Relaxed structures from a DFT study of interstitial Mg at the 30° Shockley partial in Si (Fd-3m)

They can include metastable forms and reference structures, such as a clean host or a free molecule. Learned potentials proposed many of the starting structures, and made any amorphous part.

The defect in the dipole's cell (MgSi576, charge +2), relaxed in r2SCAN:
577
Lattice="20.5541 -18.8822 0.9265 19.5229 18.8822 -0.7957 0 0 15.3992" pbc="T T T"
Si 11.995 9.026 -0.322
Si 27.567 9.826 -0.264
Si 16.499 5.887 -0.153
Si 25.379 6.674 -0.177
Si 25.363 9.022 -0.185
Si 14.235 9.803 -0.204
Si 14.268 12.17 -0.182
Si 16.548 3.532 -0.087
Si 23.22 3.534 -0.074
Si 23.17 5.885 -0.127
Si 18.725 6.666 -0.125
Si 18.709 9.022 -0.139
Si 20.932 9.805 -0.135
Si 20.943 12.161 -0.105
Si 16.508 12.946 -0.115
Si 23.161 12.948 -0.131
Si 23.195 15.304 -0.065
Si 21.014 2.741 -0.049
Si 16.569 15.304 -0.039
Si 18.809 16.105 -0.015
Si 12.378 -0.411 0.14
Si 18.91 -0.398 0.08
Si 14.55 0.389 0.067
Si 21.114 0.388 0.059
Si 12.422 -2.778 0.266
Si 25.741 -2.752 0.262
Si 28.083 -6.66 0.4
Si 10.289 -6.034 0.436
Si 10.284 -3.726 0.436
Si 30.332 -5.866 0.487
Si 30.325 -3.461 0.457
Si 8.049 -6.725 0.556
Si 5.879 -2.774 0.671
Si 32.637 -2.743 0.826
Si 5.952 -0.393 0.849
Si 3.787 0.409 0.942
Si 39.556 -0.41 1.069
Si 37.368 0.405 1.122
Si 4.066 2.764 1.164
Si 6.334 3.529 1.243
Si 32.926 -0.38 1.337
Si 6.377 5.894 1.319
Si 33.124 3.617 1.436
Si 33.139 5.957 1.482
Si 8.627 6.646 1.516
Si 28.699 6.721 1.61
Si 28.69 9.059 1.632
Si 10.876 9.836 1.573
Si 9.185 -0.625 1.717
Si 10.948 2.693 1.679
Si 30.917 2.886 1.65
Si 13.136 5.879 1.678
Si 26.504 5.902 1.734
Si 15.36 9.028 1.735
Si 24.254 9.799 1.75
Si 13.172 3.515 1.76
Si 26.54 3.548 1.787
Si 19.841 5.881 1.809
Si 15.367 6.666 1.757
Si 22.058 6.665 1.799
Si 22.039 9.017 1.787
Si 17.592 9.806 1.782
Si 24.256 12.148 1.776
Si 17.613 12.165 1.813
Si 19.841 12.951 1.829
Si 28.838 -0.381 1.947
Si 24.469 0.397 1.943
Si 17.677 2.744 1.861
Si 24.344 2.749 1.85
Si 19.894 3.527 1.866
Si 19.891 15.308 1.903
Si 22.116 16.106 1.884
Si 15.594 -0.399 2.041
Si 22.265 -0.403 1.975
Si 11.245 0.367 2.037
Si 17.799 0.392 2.003
Si 17.971 -16.11 2.098
Si 20.197 -15.316 2.08
Si 20.172 -3.536 2.112
Si 15.724 -2.753 2.128
Si 22.389 -2.754 2.119
Si 20.243 -12.959 2.152
Si 15.828 -12.152 2.206
Si 22.474 -12.177 2.168
Si 15.824 -9.803 2.231
Si 22.487 -9.818 2.196
Si 18.04 -9.023 2.193
Si 24.721 -9.041 2.243
Si 18.014 -6.671 2.179
Si 24.706 -6.679 2.221
Si 13.571 -5.904 2.243
Si 20.232 -5.89 2.169
Si 13.526 -3.551 2.192
Si 26.893 -3.532 2.22
Si 11.389 -9.062 2.35
Si 26.94 -5.894 2.301
Si 9.169 -2.884 2.328
Si 29.121 -2.713 2.313
Si 30.922 0.629 2.291
Si 29.2 -9.853 2.401
Si 11.376 -6.724 2.372
Si 31.455 -6.66 2.464
Si 6.944 -5.957 2.501
Si 6.961 -3.618 2.547
Si 33.704 -5.913 2.657
Si 7.255 0.365 2.698
Si 33.76 -3.547 2.765
Si 36.026 -2.774 2.819
Si 2.717 -0.407 2.86
Si 0.527 0.401 2.915
Si 36.311 -0.422 3.044
Si 34.169 0.421 3.212
Si 7.477 2.705 3.151
Si 34.208 2.798 3.321
Si 32.032 6.722 3.426
Si 9.747 3.432 3.535
Si 29.792 3.72 3.543
Si 9.752 5.824 3.476
Si 29.793 6.03 3.542
Si 11.993 9.03 3.529
Si 11.987 6.648 3.575
Si 14.231 9.812 3.646
Si 27.583 9.81 3.585
Si 14.316 2.737 3.727
Si 27.652 2.782 3.711
Si 16.493 5.884 3.698
Si 23.181 5.884 3.721
Si 18.719 6.665 3.726
Si 25.391 6.676 3.669
Si 18.708 9.022 3.71
Si 25.37 9.025 3.663
Si 20.931 9.806 3.714
Si 14.258 12.182 3.675
Si 20.948 12.163 3.743
Si 23.169 12.95 3.716
Si 16.5 12.951 3.74
Si 27.694 0.42 3.845
Si 21.023 2.743 3.799
Si 16.541 3.526 3.765
Si 23.23 3.531 3.774
Si 16.553 15.31 3.824
Si 23.216 15.307 3.781
Si 18.792 16.106 3.841
Si 18.953 -0.396 3.918
Si 25.525 -0.401 3.907
Si 14.437 0.387 3.948
Si 21.157 0.39 3.897
Si 21.278 -16.114 3.999
Si 16.899 -15.303 4.049
Si 23.521 -15.321 4.023
Si 19.054 -2.749 4.027
Si 12.224 -0.428 4.046
Si 23.577 -12.962 4.096
Si 16.923 -12.948 4.114
Si 19.144 -12.167 4.086
Si 19.147 -9.811 4.115
Si 21.371 -9.032 4.118
Si 21.349 -6.676 4.103
Si 16.903 -5.89 4.105
Si 23.575 -5.899 4.131
Si 16.846 -3.538 4.052
Si 23.521 -3.544 4.064
Si 12.415 -2.774 4.123
Si 25.741 -2.747 4.108
Si 25.819 -12.189 4.161
Si 12.511 -9.828 4.245
Si 25.843 -9.822 4.182
Si 14.716 -9.025 4.165
Si 14.693 -6.677 4.156
Si 28.083 -9.044 4.298
Si 28.09 -6.665 4.252
Si 10.246 -5.914 4.293
Si 30.328 -5.848 4.348
Si 10.225 -3.553 4.3
Si 30.348 -3.461 4.296
Si 8.047 -6.725 4.408
Si 5.919 -2.793 4.514
Si 6.13 -0.431 4.637
Si 32.628 -2.741 4.672
Si 3.922 0.391 4.747
Si 30.94 0.605 4.765
Si 39.497 -0.409 4.961
Si 37.307 0.402 5.034
Si 4.083 2.755 5.004
Si 32.986 -0.416 5.056
Si 6.346 3.518 5.077
Si 6.385 5.886 5.16
Si 33.134 3.625 5.267
Si 33.143 5.962 5.329
Si 30.936 2.871 5.374
Si 8.63 6.643 5.362
Si 10.874 9.838 5.427
Si 10.921 2.68 5.544
Si 13.125 5.87 5.531
Si 28.699 6.721 5.506
Si 28.691 9.059 5.505
Si 13.156 3.501 5.614
Si 26.536 3.553 5.637
Si 26.5 5.904 5.591
Si 15.359 6.661 5.606
Si 22.06 6.664 5.644
Si 15.356 9.024 5.582
Si 22.038 9.016 5.634
Si 17.59 9.803 5.631
Si 24.253 9.797 5.598
Si 24.251 12.145 5.629
Si 28.983 -0.369 5.692
Si 17.682 2.746 5.707
Si 24.341 2.747 5.707
Si 19.897 3.528 5.712
Si 19.844 5.882 5.655
Si 17.615 12.162 5.66
Si 19.844 12.95 5.676
Si 19.896 15.307 5.746
Si 22.123 16.106 5.724
Si 15.63 -0.4 5.845
Si 17.826 0.394 5.823
Si 24.442 0.395 5.829
Si 20.188 -15.315 5.938
Si 22.246 -0.403 5.851
Si 17.96 -16.111 5.962
Si 20.238 -12.958 6.006
Si 22.468 -12.173 6.021
Si 22.487 -9.814 6.047
Si 18.041 -9.023 6.045
Si 18.013 -6.671 6.033
Si 20.23 -5.891 6.021
Si 13.533 -3.555 6.041
Si 20.172 -3.537 5.964
Si 15.73 -2.753 5.969
Si 22.389 -2.755 5.97
Si 11.088 0.348 5.986
Si 15.831 -12.149 6.053
Si 15.825 -9.801 6.081
Si 24.721 -9.036 6.095
Si 24.712 -6.674 6.07
Si 13.577 -5.907 6.086
Si 26.946 -5.885 6.145
Si 26.912 -3.518 6.064
Si 29.148 -2.699 6.137
Si 29.201 -9.856 6.249
Si 11.39 -9.066 6.175
Si 11.38 -6.729 6.173
Si 31.448 -6.662 6.315
Si 9.143 -2.874 6.306
Si 6.937 -5.96 6.355
Si 6.943 -3.623 6.425
Si 33.693 -5.905 6.52
Si 33.74 -3.539 6.61
Si 35.999 -2.767 6.681
Si 2.776 -0.406 6.659
Si 0.583 0.4 6.728
Si 7.089 0.393 6.651
Si 36.159 -0.404 6.94
Si 9.14 -0.622 6.961
Si 7.447 2.723 7.021
Si 33.957 0.429 7.061
Si 34.165 2.79 7.173
Si 9.745 5.828 7.33
Si 32.033 6.722 7.276
Si 9.731 3.44 7.392
Si 29.846 3.547 7.381
Si 29.835 5.91 7.387
Si 11.983 6.647 7.427
Si 11.993 9.027 7.378
Si 27.569 9.824 7.434
Si 16.499 5.888 7.546
Si 25.38 6.674 7.519
Si 25.363 9.022 7.513
Si 14.233 9.806 7.496
Si 14.263 12.173 7.518
Si 27.834 0.427 7.62
Si 14.329 2.737 7.572
Si 21.015 2.741 7.65
Si 27.657 2.771 7.553
Si 16.548 3.532 7.612
Si 23.221 3.533 7.623
Si 23.171 5.885 7.572
Si 18.724 6.667 7.574
Si 18.708 9.023 7.559
Si 20.932 9.805 7.564
Si 20.942 12.161 7.594
Si 16.504 12.949 7.584
Si 23.161 12.947 7.568
Si 23.194 15.303 7.634
Si 25.628 -0.4 7.727
Si 16.564 15.308 7.66
Si 18.804 16.105 7.685
Si 21.291 -16.115 7.843
Si 12.378 -0.411 7.839
Si 18.913 -0.398 7.779
Si 14.55 0.39 7.766
Si 21.118 0.388 7.756
Si 16.867 -15.312 7.904
Si 23.531 -15.324 7.863
Si 23.582 -12.965 7.94
Si 19.135 -12.171 7.939
Si 16.839 -3.536 7.904
Si 23.526 -3.539 7.911
Si 19.047 -2.75 7.878
Si 25.752 -2.749 7.949
Si 16.912 -12.954 7.966
Si 25.824 -12.196 8.005
Si 19.146 -9.814 7.965
Si 25.844 -9.827 8.029
Si 14.71 -9.03 8.017
Si 21.371 -9.032 7.969
Si 14.683 -6.68 8.009
Si 21.352 -6.676 7.952
Si 16.894 -5.89 7.957
Si 23.579 -5.896 7.978
Si 12.422 -2.778 7.965
Si 12.496 -9.814 8.097
Si 28.082 -9.046 8.146
Si 28.086 -6.665 8.099
Si 10.289 -6.035 8.135
Si 10.284 -3.726 8.136
Si 30.33 -3.453 8.141
Si 30.321 -5.844 8.199
Si 8.05 -6.726 8.255
Si 5.878 -2.775 8.371
Si 32.598 -2.726 8.528
Si 5.95 -0.394 8.549
Si 3.786 0.409 8.642
Si 39.549 -0.41 8.773
Si 37.357 0.401 8.828
Si 4.064 2.763 8.864
Si 6.333 3.528 8.943
Si 32.82 -0.389 8.988
Si 6.376 5.893 9.018
Si 33.118 3.614 9.137
Si 33.137 5.954 9.183
Si 8.626 6.645 9.216
Si 28.7 6.72 9.307
Si 28.691 9.059 9.331
Si 10.875 9.835 9.275
Si 9.184 -0.625 9.416
Si 10.948 2.693 9.379
Si 30.911 2.881 9.355
Si 13.135 5.878 9.377
Si 26.503 5.907 9.433
Si 15.36 9.027 9.433
Si 24.254 9.799 9.449
Si 24.342 2.749 9.548
Si 13.172 3.515 9.46
Si 26.536 3.555 9.475
Si 19.841 5.881 9.508
Si 15.366 6.665 9.456
Si 22.058 6.665 9.498
Si 22.039 9.017 9.486
Si 17.591 9.806 9.481
Si 24.256 12.147 9.475
Si 17.613 12.165 9.51
Si 19.841 12.95 9.528
Si 28.83 -0.392 9.618
Si 24.469 0.396 9.629
Si 17.677 2.744 9.56
Si 19.894 3.527 9.565
Si 19.891 15.307 9.601
Si 22.115 16.105 9.584
Si 15.595 -0.399 9.74
Si 22.266 -0.402 9.674
Si 11.245 0.367 9.736
Si 17.801 0.392 9.701
Si 17.967 -16.113 9.8
Si 20.193 -15.317 9.781
Si 20.174 -3.536 9.812
Si 15.724 -2.753 9.827
Si 22.392 -2.754 9.815
Si 20.241 -12.961 9.852
Si 15.826 -12.153 9.907
Si 22.472 -12.179 9.868
Si 15.824 -9.804 9.931
Si 22.485 -9.82 9.896
Si 18.04 -9.024 9.893
Si 24.718 -9.043 9.942
Si 18.014 -6.672 9.879
Si 24.704 -6.682 9.919
Si 13.571 -5.904 9.943
Si 20.232 -5.89 9.868
Si 13.526 -3.551 9.892
Si 26.895 -3.535 9.914
Si 30.884 0.608 9.924
Si 11.389 -9.062 10.05
Si 26.935 -5.897 9.995
Si 9.169 -2.885 10.027
Si 29.118 -2.716 9.991
Si 29.2 -9.855 10.099
Si 11.376 -6.724 10.071
Si 31.452 -6.665 10.155
Si 6.944 -5.958 10.199
Si 6.961 -3.619 10.246
Si 33.701 -5.913 10.36
Si 33.752 -3.548 10.43
Si 7.255 0.364 10.397
Si 36.017 -2.777 10.518
Si 2.717 -0.408 10.561
Si 0.527 0.4 10.614
Si 36.283 -0.422 10.747
Si 34.119 0.394 10.837
Si 7.477 2.705 10.851
Si 34.202 2.773 11.015
Si 32.031 6.722 11.126
Si 9.747 3.431 11.235
Si 29.79 3.728 11.24
Si 9.752 5.823 11.175
Si 29.79 6.036 11.244
Si 11.995 9.025 11.227
Si 11.988 6.645 11.275
Si 14.233 9.806 11.347
Si 27.583 9.81 11.284
Si 14.316 2.736 11.426
Si 27.646 2.804 11.406
Si 16.494 5.883 11.397
Si 23.18 5.885 11.42
Si 18.72 6.664 11.425
Si 25.39 6.677 11.369
Si 18.708 9.021 11.408
Si 25.369 9.026 11.364
Si 20.932 9.806 11.414
Si 14.262 12.175 11.368
Si 20.948 12.163 11.442
Si 16.502 12.947 11.438
Si 23.17 12.949 11.416
Si 27.651 0.443 11.457
Si 21.022 2.743 11.499
Si 16.541 3.525 11.464
Si 23.229 3.532 11.472
Si 16.557 15.306 11.513
Si 23.217 15.307 11.479
Si 18.794 16.104 11.54
Si 18.953 -0.396 11.617
Si 25.502 -0.402 11.608
Si 14.437 0.386 11.647
Si 21.157 0.391 11.596
Si 21.278 -16.115 11.698
Si 16.888 -15.31 11.749
Si 23.52 -15.322 11.722
Si 19.054 -2.749 11.725
Si 12.224 -0.429 11.746
Si 16.92 -12.954 11.813
Si 23.576 -12.963 11.795
Si 19.14 -12.17 11.786
Si 19.145 -9.814 11.814
Si 21.37 -9.034 11.818
Si 21.346 -6.677 11.802
Si 16.903 -5.89 11.805
Si 23.573 -5.9 11.828
Si 16.846 -3.538 11.751
Si 23.516 -3.545 11.764
Si 12.415 -2.774 11.822
Si 25.737 -2.748 11.796
Si 25.819 -12.19 11.86
Si 12.511 -9.829 11.946
Si 25.842 -9.822 11.881
Si 14.716 -9.026 11.865
Si 14.693 -6.677 11.856
Si 28.088 -6.666 11.945
Si 28.083 -9.046 11.996
Si 10.245 -5.914 11.993
Si 30.328 -5.854 12.04
Si 10.224 -3.553 11.999
Si 30.35 -3.464 11.972
Si 8.047 -6.725 12.107
Si 5.919 -2.793 12.213
Si 6.132 -0.431 12.336
Si 32.632 -2.753 12.356
Si 3.924 0.391 12.445
Si 30.905 0.629 12.4
Si 32.966 -0.414 12.74
Si 39.497 -0.411 12.659
Si 37.306 0.402 12.72
Si 4.084 2.755 12.703
Si 6.347 3.518 12.777
Si 6.385 5.887 12.859
Si 33.133 3.616 12.957
Si 33.141 5.956 13.027
Si 30.927 2.879 13.077
Si 8.631 6.642 13.062
Si 10.876 9.831 13.125
Si 10.921 2.68 13.244
Si 13.127 5.867 13.231
Si 28.696 6.725 13.207
Si 28.689 9.062 13.206
Si 28.881 -0.363 13.332
Si 13.157 3.5 13.314
Si 26.531 3.554 13.338
Si 26.498 5.906 13.294
Si 15.361 6.658 13.306
Si 22.059 6.664 13.344
Si 15.359 9.021 13.282
Si 22.038 9.016 13.334
Si 17.592 9.801 13.331
Si 24.253 9.797 13.299
Si 24.251 12.145 13.329
Si 17.681 2.745 13.406
Si 24.336 2.75 13.408
Si 19.897 3.528 13.412
Si 19.843 5.882 13.355
Si 17.617 12.16 13.358
Si 19.845 12.949 13.375
Si 19.899 15.306 13.444
Si 22.126 16.106 13.424
Si 15.63 -0.4 13.545
Si 17.825 0.393 13.522
Si 24.434 0.397 13.532
Si 20.189 -15.316 13.637
Si 22.239 -0.403 13.554
Si 17.961 -16.113 13.657
Si 20.239 -12.958 13.705
Si 22.469 -12.173 13.72
Si 22.486 -9.814 13.747
Si 18.039 -9.024 13.744
Si 18.011 -6.672 13.733
Si 20.229 -5.891 13.721
Si 13.532 -3.555 13.74
Si 20.169 -3.537 13.664
Si 15.729 -2.753 13.669
Si 22.385 -2.755 13.669
Si 11.088 0.348 13.686
Si 15.829 -12.152 13.751
Si 15.823 -9.803 13.781
Si 24.721 -9.036 13.794
Si 24.708 -6.673 13.769
Si 13.576 -5.907 13.785
Si 26.947 -5.889 13.841
Si 26.88 -3.522 13.769
Si 29.126 -2.714 13.805
Si 29.201 -9.857 13.947
Si 11.389 -9.065 13.875
Si 11.38 -6.729 13.872
Si 31.456 -6.668 13.999
Si 9.143 -2.874 14.005
Si 6.938 -5.96 14.054
Si 6.944 -3.623 14.125
Si 33.701 -5.917 14.215
Si 33.752 -3.551 14.288
Si 36.01 -2.776 14.377
Si 2.78 -0.407 14.357
Si 0.587 0.4 14.423
Si 7.09 0.393 14.351
Si 36.18 -0.416 14.632
Si 9.14 -0.622 14.661
Si 33.98 0.43 14.742
Si 7.448 2.723 14.721
Si 34.167 2.794 14.869
Si 9.745 5.828 15.029
Si 32.033 6.721 14.974
Mg 30.865 -0.618 15.074
Si 9.732 3.44 15.091
Si 29.846 3.553 15.083
Si 29.833 5.916 15.088
Si 11.984 6.646 15.126
Si 27.814 0.427 15.335
Si 14.329 2.736 15.272
Si 27.656 2.777 15.254
Si 25.607 -0.408 15.434
Si 21.293 -16.114 15.541
Si 16.872 -15.312 15.601
Si 23.533 -15.322 15.562
Si 23.584 -12.963 15.639
Si 19.136 -12.172 15.638
Si 16.837 -3.536 15.603
Si 23.516 -3.542 15.613
Si 19.045 -2.75 15.578
Si 16.912 -12.954 15.664
Si 25.827 -12.193 15.704
Si 19.146 -9.814 15.664
Si 25.845 -9.823 15.729
Si 14.709 -9.03 15.716
Si 21.371 -9.033 15.669
Si 14.682 -6.681 15.708
Si 21.35 -6.676 15.652
Si 16.893 -5.89 15.657
Si 23.578 -5.898 15.679
Si 12.495 -9.814 15.796
Si 28.087 -9.044 15.845
